Relaxed structures: amorphous La50Al24Zr20Hf6 oxide

A learned potential made each cell by melting and quenching, and DFT then relaxed it at 0 K.

A cell of the glass, with its volume free (Al9Hf2La19O62Zr8), relaxed in r2SCAN+rVV10:
100
Lattice="11.2827 0 0 0 11.2827 0 0 0 11.2827" pbc="T T T"
O 7.861 2.319 0.162
Al 10.689 9.909 0.247
O 1.529 4.396 0.305
O 7.574 9.645 0.362
La 5.411 2.634 0.612
Zr 5.567 10.024 0.598
O 9.643 5.764 0.721
O 4.382 4.896 0.864
O 2.712 6.802 1.021
O 0.106 8.49 1.305
O 5.932 0.564 1.422
O 2.368 0.827 1.35
Al 2.67 5.047 1.425
La 2.408 9.221 1.567
La 8.497 0.562 1.714
O 10.684 10.856 1.937
O 10.826 2.302 2.012
O 6.469 7.402 1.989
O 4.61 9.576 2.371
Al 9.525 5.931 2.465
Zr 0.946 0.938 2.646
O 2.68 4.926 3.142
O 11.146 5.698 3.089
Al 7.304 8.443 3.125
O 7.461 10.159 3.146
O 5.477 2.535 3.166
O 8.53 4.683 3.233
O 8.858 7.479 3.17
La 4.659 6.702 3.258
O 1.552 10.384 3.573
O 2.705 7.845 3.713
La 10.573 9.174 3.661
La 5.33 0.107 3.83
O 8.667 1.834 3.768
O 1.384 2.162 4.194
Zr 7.164 3.125 4.211
La 10.565 3.466 4.236
Zr 1.382 6.215 4.38
O 5.896 4.912 4.45
O 6.423 7.965 4.63
La 3.819 3.54 4.889
La 7.784 6.035 5.236
O 0.646 7.966 5.154
Zr 2.321 9.281 5.303
O 9.402 10.156 5.352
O 6.63 1.608 5.539
O 4.369 9.681 5.522
O 3.834 1.231 5.6
O 3.015 5.771 5.586
O 8.489 3.799 5.742
O 0.271 5.219 5.833
Al 5.792 8.82 6.058
O 1.03 10.568 6.248
La 8.826 1.045 6.252
O 10.683 2.278 6.347
La 1.589 1.496 6.561
Al 8.541 9.353 6.608
O 6.921 10.077 6.602
O 8.534 7.621 6.932
O 4.922 3.359 6.964
O 2.481 8.521 7.218
O 7.004 5.399 7.389
O 5.612 7.743 7.429
La 5.302 1.15 7.484
La 1.955 6.202 7.608
O 2.179 3.442 7.661
La 9.921 4.71 7.719
O 9.462 9.791 8.081
Al 7.074 6.965 8.283
La 0.679 9.658 8.31
Zr 5.534 4.506 8.412
O 11.177 7.443 8.373
O 2.843 0.001 8.558
O 7.856 0.933 8.552
Al 9.462 7.936 8.734
La 4.221 9.235 8.881
O 8.776 6.323 9.154
O 7.572 8.456 9.182
O 9.263 3.229 9.265
O 0.463 4.862 9.312
O 3.67 5.046 9.251
O 6.228 2.939 9.398
Hf 2.11 3.577 9.619
Al 7.866 2.309 9.67
O 6.054 6.124 9.729
O 2.69 7.491 9.721
Zr 8.033 10.402 9.688
O 5.974 10.751 9.777
O 0.911 1.999 10.036
O 3.587 2.286 10.372
O 9.934 8.576 10.431
Zr 2.386 0.579 10.518
Hf 4.136 6.474 10.721
O 0.95 10.307 10.689
La 0.345 6.799 10.916
O 9.534 11.198 10.853
O 5.134 8.159 10.959
O 3.672 10.335 11.068
La 10.486 3.328 11.268
La 7.726 7.21 11.258

A cell of the glass, with its volume free (Al9Hf3La19O62Zr7), relaxed in r2SCAN+rVV10:
100
Lattice="11.2901 0 0 0 11.2901 0 0 0 11.2901" pbc="T T T"
La 5.535 2.01 0.043
O 3.616 3.355 0.196
La 6.634 5.724 0.452
Al 6.71 8.805 0.724
Al 9.846 4.272 0.755
O 10.989 5.646 0.793
O 10.166 2.515 0.902
O 2.083 9.16 0.886
O 7.988 7.607 1.126
O 1.672 0.629 1.169
O 7.549 1.656 1.343
O 10.582 10.961 1.404
O 1.352 2.998 1.619
O 5.876 9.641 2.04
O 6.126 3.894 2.072
O 8.726 4.551 2.099
O 4.795 1.328 2.246
La 3.46 10.788 2.246
Zr 0.1 1.501 2.301
Al 7.727 3.124 2.332
La 1.871 7.073 2.288
La 3.387 3.534 2.62
O 4.546 6.056 2.56
O 11.13 8.176 2.923
La 9.214 6.784 3.196
La 6.863 0.225 3.301
Al 5.734 5.044 3.367
Zr 10.42 10.016 3.429
O 9.381 0.519 3.536
O 1.873 5.214 3.599
O 3.039 8.713 3.566
O 0.93 11.122 3.592
O 8.547 9.219 3.85
O 10.744 2.638 3.895
O 6.998 6.09 3.881
La 5.273 8.016 3.909
O 7.861 2.652 4.017
O 2.218 2.544 4.366
O 4.808 10.743 4.51
Al 9.34 1.859 4.627
Zr 0.706 4.035 4.676
O 5.105 4.162 4.737
O 10.381 5.258 4.815
La 1.955 9.929 5.336
O 8.911 7.158 5.645
O 10.6 9.817 5.554
La 8.106 4.54 5.694
O 7.313 0.24 5.782
O 4.244 6.734 5.78
O 6.536 8.693 5.805
Zr 8.617 9.039 6.002
Al 4.912 5.158 6.18
O 9.411 2.187 6.326
Hf 5.549 10.493 6.341
La 3.163 2.31 6.438
O 1.546 7.928 6.641
O 0.972 3.924 6.651
O 3.954 9.24 6.811
Al 3.239 7.604 6.933
O 6.428 5.554 7.025
La 10.877 6.506 6.983
O 1.88 0.222 7.175
O 3.879 4.277 7.23
O 4.715 0.687 7.405
O 7.09 3.082 7.423
Zr 7.879 1.269 7.606
O 9.363 4.836 7.714
O 9.565 8.433 7.833
O 7.061 10.018 7.891
La 6.154 7.594 8.015
La 11.209 10.148 8.103
O 9.574 0.375 8.329
La 10.958 2.748 8.272
O 3.804 6.941 8.479
Zr 3.29 0.105 8.845
O 2.782 2.209 8.913
Hf 7.781 4.364 8.952
O 8.865 2.629 9.282
La 3.579 4.592 9.426
O 7.493 6.499 9.418
O 0.073 6.554 9.392
O 4.819 9.992 9.441
O 1.929 9.942 9.53
Al 6.498 10.483 9.489
O 6.882 0.896 9.554
O 0.451 0.924 10.123
O 1.045 3.925 10.079
O 5.96 4.166 10.052
La 9.436 7.544 10.27
La 3.394 8.243 10.416
O 10.514 9.634 10.36
Al 0.782 5.58 10.678
O 3.562 0.676 10.81
La 9.125 0.718 10.849
O 8.742 4.795 10.77
O 7.451 9.858 10.821
Zr 1.961 2.191 11.023
O 2.359 6.217 11.17
O 5.521 7.74 11.223
Hf 0.804 10.444 11.285

A cell of the glass, with its volume free (Al9Hf2La19O62Zr8), relaxed in r2SCAN+rVV10:
100
Lattice="11.3747 0 0 0 11.3747 0 0 0 11.3747" pbc="T T T"
O 9.871 0.774 0.01
Al 6.332 0.293 0.063
O 1.183 2.133 0.144
O 9.982 3.396 0.146
O 10.7 8.115 0.441
O 4.715 0.434 0.659
Zr 8.462 2.251 0.854
Al 0.851 7.365 0.856
La 6.358 8.315 0.933
O 5.528 6.19 1.048
O 1.956 10.964 1.068
O 7.429 3.906 1.155
O 0.543 5.675 1.235
O 3.357 4.306 1.379
O 8.476 6.618 1.351
O 8.436 9.247 1.606
O 7.093 0.378 1.673
Al 9.589 7.912 1.811
La 0.192 1.028 1.999
O 1.885 8.129 2.034
O 4.361 9.355 2.106
Al 2.627 9.719 2.086
La 3.814 6.656 2.535
O 10.572 10.414 2.473
O 9.183 1.53 2.593
Zr 8.568 10.87 2.853
Al 3.355 3.739 3.032
La 7.23 5.373 3.011
La 5.112 0.182 3.339
O 6.201 7.427 3.301
O 10.471 7.483 3.257
O 3.347 2.016 3.424
La 11.277 5.197 3.462
O 4.913 4.43 3.597
O 2.259 10.335 3.734
O 0.168 2.543 3.771
O 9.181 4.413 3.83
O 2.284 4.956 3.823
O 7.107 10.321 4.27
La 11.215 9.428 4.494
O 6.396 1.956 4.72
O 3.653 7.603 4.704
O 9.46 11.298 4.677
La 9.252 2.406 4.774
Al 2.993 9.253 4.959
La 1.766 1.708 5.259
O 4.494 10.114 5.33
Zr 5.384 3.503 5.381
La 5.92 8.077 5.4
O 6.649 5.114 5.535
O 9.204 8.792 5.689
O 1.607 8.776 5.91
O 3.394 3.457 6.086
La 2.541 5.935 6.069
Hf 8.24 10.47 6.13
O 0.242 5.378 6.224
O 0.299 11.28 6.297
O 11.026 2.514 6.579
O 3.129 0.391 6.753
O 8.827 0.927 6.948
O 6.424 9.979 7.026
Al 4.69 10.727 7.111
Al 10.595 0.91 7.256
O 4.763 6.347 7.332
O 8.896 5.184 7.447
O 5.858 3.47 7.456
O 7.195 7.429 7.483
Zr 6.815 5.399 7.607
La 9.6 7.538 7.564
Zr 10.807 4.271 7.733
La 1.665 10.141 7.946
O 4.012 9.291 8.02
O 5.402 0.731 8.089
O 2.072 7.079 8.12
O 8.725 9.835 8.134
La 3.637 2.251 8.208
La 7.338 1.973 8.479
O 10.996 0.422 8.901
O 9.579 2.944 8.899
O 11.309 8.69 8.947
Hf 6.905 9.007 8.882
O 0.885 3.378 8.991
Zr 3.97 7.202 8.959
O 11.003 5.899 9.209
Al 0.806 7.218 9.317
O 2.603 0.349 9.468
O 7.073 4.811 9.556
O 3.819 5.429 9.877
O 8.401 7.902 9.855
O 5.546 7.964 9.993
Zr 10.966 2.082 10.117
La 9.76 9.885 10.413
O 3.716 2.697 10.464
O 6.976 10.337 10.488
O 1.803 7.219 10.746
O 6.992 1.798 10.781
La 8.992 5.543 10.77
La 1.883 4.538 10.956
Zr 2.939 0.96 11.238
La 5.4 4.229 11.227

A cell of the glass, with its volume free (Al9Hf2La19O62Zr8), relaxed in r2SCAN+rVV10:
100
Lattice="11.3667 0 0 0 11.3667 0 0 0 11.3667" pbc="T T T"
O 8.847 2.634 0.041
Zr 9.529 4.704 0.045
Al 8.222 1.001 0.065
O 0.036 3.875 0.327
O 2.776 4.989 0.278
La 4.112 8.497 0.264
O 3.571 11.062 0.254
O 1.487 9.287 0.387
O 9.557 11.264 0.387
O 8.266 8.118 0.571
O 6.804 0.473 0.943
O 1.019 0.793 0.965
Zr 7.17 9.705 1.13
O 0.427 6.75 1.352
O 9.174 5.48 1.839
O 5.317 4.534 1.888
La 6.898 6.273 1.948
O 5.88 8.552 2.04
La 1.326 4.358 2.108
O 10.59 9.055 2.147
O 3.16 7.978 2.378
La 3.197 0.538 2.514
Zr 1.29 8.685 2.453
La 10.653 0.166 2.758
Zr 10.323 6.906 2.853
O 7.887 10.404 2.976
O 2.914 2.733 3.055
La 6.84 1.258 3.183
O 9.075 1.972 3.201
O 1.503 10.516 3.194
O 0.35 2.44 3.66
O 10.902 5.117 3.808
O 8.7 7.663 3.807
O 4.849 11.007 3.821
O 0.524 7.606 4.021
La 4.648 8.357 4.147
La 4.433 4.568 4.249
O 6.057 6.41 4.153
Al 8.395 9.353 4.281
Zr 9.95 3.356 4.44
Al 1.883 2.561 4.556
O 5.41 2.394 4.71
O 7.975 4.05 4.96
O 2.126 4.201 5.043
O 9.642 10.444 4.955
O 3.515 6.518 5.287
O 7.349 0.921 5.512
O 2.413 1.278 5.625
O 7.353 8.96 5.648
O 10.137 1.795 5.801
La 1.045 6.109 5.773
Al 9.005 0.461 5.922
La 7.722 6.383 5.888
La 4.686 0.302 6.086
Hf 6.8 2.876 6.143
O 4.626 9.263 6.306
O 10.471 4.24 6.507
O 5.334 4.395 6.583
O 10.003 6.976 6.707
O 2 7.998 6.998
Al 6.227 9.132 6.978
La 10.476 9.239 7.143
O 0.966 10.57 7.101
O 8.328 2.604 7.428
Al 10.098 2.736 7.408
La 4.04 6.722 7.519
O 9.191 11.198 7.522
Zr 1.784 1.038 7.664
O 6.251 7.536 7.674
O 5.676 2.158 7.826
Al 4.473 3.491 7.98
O 6.414 10.546 7.967
O 3.001 2.596 8.082
O 0.056 1.902 8.202
O 8.068 5.545 8.158
Zr 10.162 5.539 8.201
O 3.427 11.091 8.171
O 0.851 5.686 8.315
Hf 2.094 9.39 8.351
Al 8.002 10.763 8.7
O 4.608 4.846 9.113
O 9.891 3.72 9.214
O 0.367 8.674 9.175
O 8.732 9.225 9.214
La 7.371 3.334 9.402
O 3.165 7.992 9.489
O 1.328 0.043 9.701
O 7.682 0.752 9.779
La 7.314 7.21 9.794
La 5.125 0.461 9.917
O 10.101 6.333 10.207
La 1.337 6.455 10.344
La 11.128 1.84 10.521
O 5.323 2.717 10.704
O 6.023 9.603 10.797
O 7.56 5.08 10.995
La 10.347 8.998 11.068
Zr 4.702 4.602 11.296
O 5.41 6.57 11.278
Al 1.833 10.972 11.301

A cell of the glass, with its volume free (Al9Hf3La19O62Zr7), relaxed in r2SCAN+rVV10:
100
Lattice="11.4809 0 0 0 11.4809 0 0 0 11.4809" pbc="T T T"
Hf 1.721 9.223 0.157
Zr 5.281 11.123 0.295
La 0.387 3.804 0.378
O 2.725 4.829 0.355
O 11.256 1.555 0.791
Zr 3.533 2.825 0.984
La 10.057 6.992 1.023
O 7.642 7.224 1.1
O 6.334 9.509 1.179
O 7.111 0.71 1.28
O 5.176 6.161 1.364
O 4.408 1.073 1.62
O 0.328 5.593 1.81
O 1.451 8.144 1.827
O 1.066 10.612 1.756
La 8.847 10.782 1.884
O 6.829 3.515 2.052
O 1.815 2.771 2.19
La 2.843 6.417 2.215
Al 5.756 4.836 2.425
Zr 0.74 0.975 2.548
Zr 6.306 7.839 2.529
O 10.371 9.135 2.588
O 4.235 3.976 2.658
O 4.332 8.385 2.801
Al 0.709 9.203 3
O 10.38 0.755 3.303
La 6.048 1.351 3.412
O 9.417 6.599 3.572
O 6.317 5.974 3.678
O 7.615 8.911 3.666
Al 3.652 9.408 4.05
La 0.057 5.435 4.064
Al 9.867 8.247 4.067
O 9.989 3.555 4.241
O 0.161 7.867 4.247
O 1.949 9.812 4.157
O 8.006 0.121 4.285
O 2.456 5.703 4.376
O 1.503 1.401 4.484
La 2.821 3.314 4.451
O 4.688 10.721 4.668
Zr 9.394 1.768 4.792
La 8.146 5.169 4.924
O 4.821 2.415 5.08
O 7.527 2.739 5.057
Al 7.983 9.976 5.074
O 9.545 9.275 5.436
O 3.941 8.426 5.525
Al 5.125 9.636 6.121
O 10.734 5.513 6.175
La 1.105 8.635 6.278
O 6.823 9.995 6.365
La 2.678 0.421 6.466
La 3.886 6.144 6.501
Zr 6.094 2.877 6.611
O 10.1 1.793 6.678
O 2.437 4.073 6.728
O 6.043 4.837 6.917
O 8.314 6.441 6.935
O 1.218 10.534 7.296
La 0.201 3.589 7.434
Al 9.991 6.477 7.425
O 4.406 10.398 7.545
O 5.52 7.557 7.581
O 4.795 1.771 7.684
O 7.521 1.977 7.764
O 2.462 7.465 7.831
O 11.027 7.798 7.872
O 1.63 1.734 8.12
Al 9.17 1.595 8.178
Hf 6.927 6.375 8.417
La 6.421 11.461 8.416
O 10.353 5.396 8.743
O 9.174 0.017 8.897
La 3.341 3.103 9.005
O 3.865 5.432 9.021
La 4.126 8.679 9.16
O 9.834 2.765 9.332
O 8.229 7.728 9.339
La 10.162 9.381 9.339
O 1.091 4.065 9.536
O 7.579 4.693 9.507
La 1.195 6.416 9.455
Al 9.311 4.46 9.756
La 0.523 0.993 10.025
O 6.069 9.885 10.106
O 5.828 7.066 10.213
O 0.688 10.315 10.316
O 5.748 1.065 10.442
Zr 4.388 5.732 10.914
O 2.922 7.487 10.948
O 0.118 7.869 10.904
O 2.435 2.041 10.986
Hf 7.236 8.443 10.998
O 4.972 3.729 11.155
O 3.509 10.187 11.269
La 7.119 2.757 11.397
O 9.736 4.788 11.418
O 8.989 9.392 11.415

A cell of the glass, with its volume free (Al9Hf2La19O62Zr8), relaxed in r2SCAN+rVV10:
100
Lattice="11.3455 0 0 0 11.3455 0 0 0 11.3455" pbc="T T T"
O 4 7.946 0.028
O 4.654 10.997 0.359
Zr 8.706 1.308 0.519
La 8.149 5.83 0.455
O 8.598 7.998 0.471
O 5.807 4.55 0.68
O 0.473 7.453 0.73
O 7.546 10.947 0.688
O 10.278 11.172 0.941
O 2.022 3.247 1.002
Zr 4.358 6.251 1.108
La 2.178 9.148 1.083
O 6.868 1.932 1.246
O 10.339 5.146 1.411
O 2.014 0.23 1.565
Zr 5.777 0.173 1.8
O 2.535 5.725 1.818
O 6.183 7.017 1.797
O 9.692 2.329 1.923
O 4.341 2.033 2.105
La 8.79 9.426 2.19
O 6.296 9.598 2.351
Zr 6.227 3.388 2.5
Al 9.712 3.957 2.557
O 7.945 4.465 2.591
Al 3.077 0.92 2.741
Zr 2.754 3.846 2.751
O 3.815 7.926 2.927
Al 5.543 8.152 3.006
La 0.252 6.65 3.052
O 0.991 9.27 3.063
La 0.129 0.319 3.234
O 4.66 4.499 3.315
O 4.195 11.129 3.421
O 2.093 1.991 3.726
O 9.43 7.73 3.685
O 9.386 10.831 3.948
O 6.797 2.181 4.085
O 10.245 4.677 4.083
O 1.806 4.831 4.196
O 10.31 1.888 4.601
La 8.234 5.953 4.617
O 6.226 7.967 4.6
La 2.478 9.012 4.9
O 6.88 11.042 4.995
Zr 8.586 1.046 5.084
La 4.978 1.027 5.327
O 0.549 7.645 5.279
La 0.586 3.3 5.535
Al 6.293 9.467 5.509
O 0.998 10.691 5.549
La 4.106 5.181 5.731
La 9.891 9.028 5.734
O 4.698 10.008 6.107
O 2.963 3.241 6.231
O 6.651 5.105 6.153
O 9.196 6.687 6.588
O 9.432 11.303 6.62
O 2.78 6.869 6.662
O 5.507 2.661 6.832
O 7.373 9.023 6.801
O 8.348 2.576 6.859
Al 6.902 3.615 7.098
O 0.148 4.975 7.072
Zr 0.756 6.852 7.154
O 11.096 8.641 7.74
O 3.643 0.665 7.774
Al 4.116 10.299 7.772
La 0.854 10.827 7.846
O 11.038 2.027 7.904
O 2.661 9.369 7.914
Hf 3.79 2.735 8.003
La 7.452 6.86 8.094
O 4.4 4.882 8.153
O 7.192 0.252 8.348
Al 7.029 9.902 8.289
Zr 9.011 0.985 8.356
La 9.681 4.316 8.411
O 7.139 4.34 8.723
O 5.332 9.478 8.771
La 3.518 7.255 9.028
O 2.22 3.007 9.183
O 1.277 6.772 9.184
Al 0.575 2.513 9.344
O 7.915 8.873 9.371
O 10.118 10.98 9.462
O 9.231 6.211 9.651
O 4.841 2.658 9.797
Hf 5.432 4.557 9.949
O 8.852 2.141 10.081
O 11.082 3.835 10.057
O 6.144 6.571 10.117
La 10.413 8.258 10.096
O 0.913 1.109 10.301
O 0.921 9.782 10.532
O 3.661 5.411 10.685
Al 11.26 11.158 10.832
La 3.131 1.625 11.11
La 6.268 8.911 11.112
La 1.122 5.266 11.183
